Relaxed structures: Pm-3m KMgH3(110) on Fm-3m NaCl(100)

2 cells of KMgH3(110) on 3 of NaCl(100), with [001] along [011]; the film is strained by +4.8% and −1.2% in the plane and +0.2% along its normal. The learned potential PET-MAD placed the film on the substrate, for up to three pairs of terminations. DFT then relaxed up to 6 Å on each side of the interface, with the rest of the substrate held and the rest of the film rigid, and the same atoms of each slab alone.

The interface (21 Cl, 42 H, 14 K, 14 Mg and 21 Na atoms), relaxed in r2SCAN+rVV10:
112
Lattice="3.9255 0 0 0 11.7764 0 0 0 51.2" pbc="T T F"
Cl 1.966 1.96 6.508
Cl 1.966 5.886 6.508
Cl 1.966 9.811 6.508
Na 0.003 -0.001 6.614
Na 0.003 3.925 6.614
Na 0.003 7.85 6.614
Na 1.974 1.968 9.321
Na 1.974 5.893 9.321
Na 1.974 9.819 9.321
Cl 0.003 -0.001 9.353
Cl 0.003 3.925 9.353
Cl 0.003 7.85 9.353
Na 0 0 12.12
Cl 1.963 1.963 12.12
Na 0 3.925 12.12
Cl 1.963 5.888 12.12
Na 0 7.851 12.12
Cl 1.963 9.814 12.12
Cl 0 0 14.895
Na 1.963 1.963 14.895
Cl 0 3.925 14.895
Na 1.963 5.888 14.895
Cl 0 7.851 14.895
Na 1.963 9.814 14.895
Na 0 0 17.671
Cl 1.963 1.963 17.671
Na 0 3.925 17.671
Cl 1.963 5.888 17.671
Na 0 7.851 17.671
Cl 1.963 9.814 17.671
Cl 0.011 3.929 20.33
Na 1.974 1.942 20.418
Na 1.974 5.904 20.423
Cl 0.011 7.862 20.526
Cl 0.011 11.758 20.497
Na 1.974 9.816 20.555
Na 0.022 3.89 22.945
Cl 1.984 2.06 23.164
Cl 1.985 5.748 23.192
Na 0.023 0.117 23.299
Na 0.022 7.765 23.344
Cl 1.984 9.834 23.489
H 0.037 6.993 25.425
H 0.038 0.616 25.5
K 2.002 5.374 26.338
K 2.002 11.026 26.459
Mg 0.042 1.999 26.712
H 2.004 2.312 26.65
Mg 0.041 8.055 26.875
H 2.003 8.254 26.894
H 0.042 3.759 27.838
H 0.041 9.683 27.975
H 0.043 0.793 28.192
H 0.042 6.656 28.162
H 2.005 5.143 29.428
Mg 0.043 5.151 29.396
K 2.005 2.252 29.451
K 2.005 8.124 29.537
H 2.005 11.045 29.467
Mg 0.042 11.071 29.453
H 0.043 3.672 30.812
H 0.043 9.568 30.849
H 0.043 0.741 30.892
H 0.043 6.626 30.878
Mg 0.043 2.214 32.27
H 2.006 2.214 32.27
K 2.006 5.158 32.27
Mg 0.043 8.102 32.27
H 2.006 8.102 32.27
K 2.006 11.046 32.27
H 0.043 0.742 33.678
H 0.043 3.686 33.678
H 0.043 6.63 33.678
H 0.043 9.575 33.678
K 2.006 2.214 35.087
Mg 0.043 5.158 35.087
H 2.006 5.158 35.087
K 2.006 8.102 35.087
Mg 0.043 11.046 35.087
H 2.006 11.046 35.087
H 0.043 0.742 36.495
H 0.043 3.686 36.495
H 0.043 6.63 36.495
H 0.043 9.575 36.495
Mg 0.043 2.214 37.903
H 2.006 2.214 37.903
K 2.006 5.158 37.903
Mg 0.043 8.102 37.903
H 2.006 8.102 37.903
K 2.006 11.046 37.903
H 0.043 0.742 39.312
H 0.043 3.686 39.312
H 0.043 6.63 39.312
H 0.043 9.575 39.312
K 2.004 2.252 40.691
H 2.004 5.146 40.712
Mg 0.043 5.164 40.741
K 2.004 8.14 40.691
H 2.004 11.034 40.712
Mg 0.043 11.052 40.741
H 0.04 0.779 42.004
H 0.04 6.668 42.004
H 0.039 3.752 42.223
H 0.039 9.64 42.223
Mg 0.042 2.058 43.426
H 2.001 2.405 43.445
Mg 0.042 7.947 43.426
H 2.001 8.294 43.445
K 2.004 5.212 43.752
K 2.004 11.1 43.752
H 0.039 0.812 44.752
H 0.039 6.7 44.752

The strained slab of Pm-3m KMgH3(110) alone (42 H, 14 K and 14 Mg atoms), relaxed in r2SCAN+rVV10:
70
Lattice="3.9255 0 0 0 11.7764 0 0 0 33.6" pbc="T T F"
H 0.043 0.806 7.155
H 0.042 6.692 7.154
K 2.005 5.24 8.138
K 2.006 11.13 8.143
H 2.006 2.408 8.414
H 2.006 8.298 8.41
Mg 0.044 2.071 8.468
Mg 0.043 7.959 8.466
H 0.044 3.775 9.627
H 0.043 9.662 9.627
H 0.045 0.8 9.895
H 0.045 6.689 9.893
Mg 0.045 5.182 11.147
Mg 0.045 11.069 11.148
K 2.008 2.268 11.196
H 2.008 5.167 11.156
K 2.008 8.155 11.195
H 2.008 11.055 11.157
H 0.046 3.691 12.545
H 0.046 9.579 12.545
H 0.046 0.749 12.593
H 0.046 6.637 12.593
Mg 0.048 2.222 13.977
H 2.01 2.222 13.977
K 2.01 5.166 13.977
Mg 0.048 8.111 13.977
H 2.01 8.111 13.977
K 2.01 11.055 13.977
H 0.048 0.75 15.385
H 0.048 3.694 15.385
H 0.048 6.638 15.385
H 0.048 9.583 15.385
K 2.01 2.222 16.793
Mg 0.048 5.166 16.793
H 2.01 5.166 16.793
K 2.01 8.111 16.793
Mg 0.048 11.055 16.793
H 2.01 11.055 16.793
H 0.048 0.75 18.202
H 0.048 3.694 18.202
H 0.048 6.638 18.202
H 0.048 9.583 18.202
Mg 0.048 2.222 19.61
H 2.01 2.222 19.61
K 2.01 5.166 19.61
Mg 0.048 8.111 19.61
H 2.01 8.111 19.61
K 2.01 11.055 19.61
H 0.048 0.75 21.018
H 0.048 3.694 21.018
H 0.048 6.638 21.018
H 0.048 9.583 21.018
K 2.009 2.26 22.398
Mg 0.048 5.172 22.448
H 2.009 5.154 22.418
K 2.009 8.148 22.398
H 2.009 11.043 22.418
Mg 0.048 11.06 22.448
H 0.045 0.788 23.71
H 0.045 6.676 23.71
H 0.044 3.76 23.93
H 0.044 9.648 23.93
Mg 0.046 2.066 25.133
Mg 0.046 7.955 25.133
H 2.006 2.413 25.152
H 2.006 8.302 25.152
K 2.009 5.22 25.459
K 2.009 11.108 25.459
H 0.044 0.82 26.458
H 0.044 6.709 26.458
